Relaxed structures: Au(001) on HfO2(111) (baddeleyite structure)

The metal film is strained to fit the substrate, and the learned potential PET-MAD placed it. DFT then relaxed the substrate's upper half and the film's two nearest planes, with the rest of the film rigid.

The substrate's slab alone (24 Hf and 48 O atoms), relaxed in r2SCAN+rVV10:
72
Lattice="4.1654 6.7019 0 -10.3679 6.7019 0 0 0 27.3694" pbc="T T F"
O -3.96 3.54 5.5
O -7.062 10.242 5.5
O -1.061 2.864 5.762
O -6.254 5.406 5.832
O 1.013 5.406 5.832
O -4.162 9.566 5.762
O -2.455 6.222 6.024
O -5.556 12.924 6.024
Hf -4.305 5.239 6.432
Hf 2.962 5.24 6.432
Hf -0.739 4.831 6.505
Hf -3.841 11.533 6.505
Hf -2.942 2.302 6.684
Hf -6.043 9.004 6.684
Hf 0.366 1.568 6.77
Hf -2.735 8.27 6.77
O -4.638 7.376 7.08
O 2.629 7.376 7.08
O -7.951 8.268 7.152
O -0.684 8.268 7.152
O -2.656 4.088 7.614
O -5.757 10.79 7.614
O 0.294 3.426 7.744
O -2.807 10.128 7.744
O -7.76 5.786 8.302
O -0.493 5.786 8.302
O -4.828 5.121 8.471
O 2.439 5.121 8.471
O 0.431 0.906 8.705
O -2.671 7.608 8.705
O -6.028 8.54 8.887
O 1.239 8.54 8.887
Hf -4.538 7.081 9.336
Hf 2.729 7.081 9.336
Hf -7.93 7.572 9.251
Hf -0.664 7.572 9.251
Hf -6.686 4.411 9.484
Hf 0.58 4.411 9.484
Hf -3.291 3.911 9.625
Hf -6.392 10.613 9.625
O -8.248 9.639 9.939
O -0.981 9.639 9.939
O -1.277 3.876 10.133
O -4.378 10.578 10.133
O -6.395 6.367 10.354
O 0.872 6.367 10.354
O -3.463 5.709 10.533
O -6.565 12.411 10.533
O -1.146 1.36 11.09
O -4.248 8.062 11.09
O -8.567 7.399 11.213
O -1.3 7.399 11.213
O -3.259 3.23 11.7
O 0.701 4.105 11.739
O -6.36 9.932 11.7
O -2.4 10.807 11.739
Hf -1.201 3.216 12.067
Hf -8.269 9.178 12.145
Hf -1.002 9.178 12.145
Hf -4.302 9.918 12.067
Hf -3.21 6.659 12.323
Hf 4.056 6.659 12.323
Hf -6.906 6.244 12.393
Hf 0.361 6.244 12.393
O -1.483 5.262 12.807
O -4.584 11.964 12.807
O -4.96 6.079 13.001
O 2.307 6.079 13.001
O 0.22 1.923 13.073
O -2.882 8.625 13.073
O -7.25 7.942 13.326
O 0.017 7.942 13.326

The strained film alone (48 Au atoms), relaxed in r2SCAN+rVV10:
48
Lattice="4.1654 6.7019 0 -10.3679 6.7019 0 0 0 27.3694" pbc="T T F"
Au -2.232 3.754 15.384
Au 0.537 4.313 15.384
Au -5.688 5.988 15.384
Au -2.919 6.547 15.384
Au -0.15 7.105 15.384
Au 2.62 7.664 15.384
Au -9.144 8.222 15.384
Au -6.375 8.781 15.384
Au -3.606 9.339 15.384
Au -0.836 9.898 15.384
Au -7.062 11.573 15.384
Au -4.292 12.131 15.384
Au -0.504 2.639 17.468
Au -3.96 4.873 17.468
Au -1.19 5.432 17.468
Au 1.579 5.99 17.468
Au -7.416 7.107 17.468
Au -4.646 7.666 17.468
Au -1.877 8.224 17.468
Au 0.892 8.783 17.468
Au -8.102 9.9 17.468
Au -5.333 10.458 17.468
Au -2.564 11.017 17.468
Au -6.02 13.251 17.468
Au -2.228 3.762 19.556
Au 0.542 4.321 19.556
Au -5.684 5.996 19.556
Au -2.914 6.555 19.556
Au -0.145 7.113 19.556
Au 2.624 7.672 19.556
Au -9.14 8.23 19.556
Au -6.37 8.789 19.556
Au -3.601 9.347 19.556
Au -0.831 9.906 19.556
Au -7.057 11.581 19.556
Au -4.287 12.14 19.556
Au -0.5 2.645 21.607
Au -3.955 4.879 21.607
Au -1.186 5.438 21.607
Au 1.583 5.996 21.607
Au -7.411 7.113 21.607
Au -4.642 7.672 21.607
Au -1.873 8.23 21.607
Au 0.897 8.789 21.607
Au -8.098 9.906 21.607
Au -5.329 10.464 21.607
Au -2.559 11.023 21.607
Au -6.015 13.257 21.607
